Na2CdBr3Cl (Amm2)

This crystal was built from Na2CdBr4 (Cmmm; itself a constructed crystal) by replacing 25% of the Br by Cl in an ordered pattern.

Method
Structure relaxed by PBEsol in the program VASP. Also run on that structure: the hybrid HSE06 (Quantum ESPRESSO). Relaxed separately: the machine-learned potential PET-OMAD-S.

Computing times, on virtual CPUs of a shared Intel Xeon server
Method | k-points | One run
PBEsol (VASP) | 4×4×6 | not given
r2SCAN (GPAW) | 4×4×6 | 3.6 min on 2 CPUs
HSE06 (Quantum ESPRESSO) | 2×2×4 | not given
PET-OMAD-S | n/a | under 1 s on 1 CPU
One run is the wall time to compute the 7-atom cell from scratch, at fixed geometry with those k-points, plus any analysis of its bands, orbitals and charges, which differs between methods.

The formation energy's elemental references include the Br2 molecule.

Structure
The crystal is orthorhombic (Amm2). Its primitive cell in JSON:
{"lattice_angstrom": [[0.0, -5.6976, -4.2628], [0.0, 5.6976, -4.2628], [4.0427, 0.0, 0.0]], "species": ["Na", "Na", "Cl", "Br", "Br", "Br", "Cd"], "fractional": [[0.0019, 0.4804, 0.0], [0.4804, 0.0019, 0.0], [0.2965, 0.2965, 0.0], [0.7297, 0.7297, 0.0], [0.7335, 0.2521, 0.5], [0.2521, 0.7335, 0.5], [0.506, 0.506, 0.5]]}

Properties
Property | PBEsol | HSE06 | PET-OMAD-S
Band gap (eV) | 3.20 | 4.31 | n/a
Formation energy (eV/atom) | −1.420 | n/a | −1.408
Volume per atom (Å³) | 28.05 | n/a | 28.29
Mean static permittivity | 6.2 | n/a | n/a
Bulk modulus (GPa) | 16 | n/a | 15

In PBEsol the gap is direct; the valence edge is mainly Br p. LDA in the program GPAW disagrees on the volume per atom, giving 26.05 Å³.

Stability
At 0 K, PBEsol finds no imaginary vibration at the zone centre. Its PBEsol energy of mixing from Na2CdBr4 and Na2CdCl4 in the Cmmm structure is +5 meV/atom.